Relaxed point defects in SO8La4Se2Cu2 (Ccce)

Each is one defect in a periodic cell, named by the atoms that it adds and removes. Nearby atoms may have rearranged, and its site needn't be the most stable one. Unless it was free, the lattice is the bulk crystal's, which may come from another functional.

S in place of one Se atom (Cu16La32O64S9Se15, charge -1, atomic moments summing to 0.6 μB), loosely relaxed in r2SCAN:
136
Lattice="0 11.6202 0 0 0 11.6203 16.1007 2.9051 5.8102" pbc="T T T"
O 0.915 0.825 0.826
O 0.914 6.637 0.826
O 3.695 4.383 1.417
O 3.694 10.174 1.437
O 3.684 1.488 1.478
O 3.699 7.283 1.473
O 0.914 3.737 2.084
O 0.912 9.538 2.074
S 0.007 2.907 2.907
La 4.923 2.9 2.891
La 2.488 5.809 2.897
Se 6.574 5.793 2.915
S 0.007 8.712 2.901
La 4.934 8.715 2.892
La 2.487 11.615 2.898
Se 6.64 11.574 2.942
O 0.916 2.08 3.73
O 0.917 7.884 3.723
O 3.692 4.33 4.325
Cu 8.067 7.25 4.328
O 3.698 10.137 4.326
O 3.695 1.424 4.374
Cu 8.044 4.39 4.373
O 3.697 7.236 4.375
Cu 8.07 10.14 4.423
Cu 8.058 13.059 4.372
O 0.917 4.982 4.982
O 0.918 10.802 4.98
S 0.01 0.005 5.809
La 2.488 2.901 5.805
Se 6.582 2.919 5.778
La 11.182 2.909 5.833
S 0.008 5.808 5.807
La 4.925 5.811 5.8
Se 9.497 5.816 5.826
La 13.625 5.812 5.813
La 2.486 8.712 5.802
Se 6.58 8.689 5.807
La 11.187 8.713 5.796
La 4.929 11.619 5.802
Se 9.528 11.627 5.821
La 13.605 11.623 5.814
O 0.918 0.831 6.634
O 0.916 6.633 6.634
O 15.202 7.888 6.631
O 15.202 13.698 6.631
Cu 8.069 1.531 7.226
O 12.428 4.337 7.238
O 3.7 4.383 7.227
Cu 8.059 10.124 7.217
O 12.403 10.143 7.237
O 3.692 10.192 7.225
O 3.701 1.479 7.278
Cu 8.059 4.314 7.263
O 12.403 7.23 7.289
O 3.691 7.287 7.281
Cu 8.046 7.292 7.27
O 12.412 13.052 7.299
O 0.918 3.73 7.889
O 15.205 4.987 7.887
O 0.917 9.542 7.893
O 15.198 10.793 7.888
Se 6.64 11.653 8.639
S 0.008 2.903 8.711
La 4.936 2.903 8.705
Se 9.505 2.921 8.719
La 13.63 2.909 8.717
La 2.49 5.808 8.711
Se 6.59 5.818 8.679
La 11.182 5.795 8.72
S 0.009 8.716 8.718
La 4.916 8.717 8.713
Se 9.519 8.718 8.723
La 13.612 8.712 8.71
La 2.487 11.624 8.705
La 11.179 11.63 8.747
O 0.913 2.072 9.534
O 15.198 6.633 9.545
O 0.916 7.889 9.543
O 15.207 12.444 9.542
Cu 7.929 10.052 10.049
O 3.701 4.331 10.131
Cu 8.071 4.427 10.134
O 12.415 4.383 10.142
Cu 8.062 7.226 10.145
O 3.68 10.131 10.122
O 12.443 10.188 10.133
O 3.697 1.447 10.168
O 3.693 7.233 10.187
O 12.402 7.295 10.2
O 12.446 13.111 10.193
Cu 7.855 12.496 10.73
O 15.203 3.737 10.796
O 0.915 4.992 10.788
O 15.204 9.539 10.791
O 0.914 10.799 10.789
S 0.007 0.002 11.618
La 2.487 2.91 11.611
La 11.181 2.883 11.622
Se 6.64 2.957 11.571
S 0.006 5.813 11.619
La 4.928 5.81 11.609
Se 9.527 5.817 11.633
La 13.605 5.811 11.624
La 2.489 8.712 11.618
La 11.174 8.748 11.631
La 4.91 11.612 11.608
S 9.845 11.637 11.636
La 13.627 11.623 11.623
Se 6.64 8.648 11.651
O 15.203 7.886 12.443
O 15.209 13.702 12.446
Cu 7.854 10.752 12.473
O 12.404 4.335 13.053
Cu 8.048 4.38 13.093
Cu 8.073 7.231 13.145
O 12.412 7.244 13.104
O 12.442 10.136 13.054
O 12.45 13.057 13.118
Cu 7.956 1.576 13.186
O 15.2 4.988 13.693
O 15.207 10.793 13.699
Se 9.512 2.916 14.541
La 13.618 2.915 14.534
La 11.182 5.83 14.535
Se 9.503 8.715 14.548
La 13.628 8.719 14.527
La 11.178 11.618 14.5
O 15.206 6.633 15.351
O 15.2 12.444 15.354
O 12.411 10.195 15.948
O 12.404 4.39 15.962
O 12.434 7.288 16.009
O 12.404 13.104 16.01
O 15.201 3.736 16.607
O 15.199 9.547 16.607
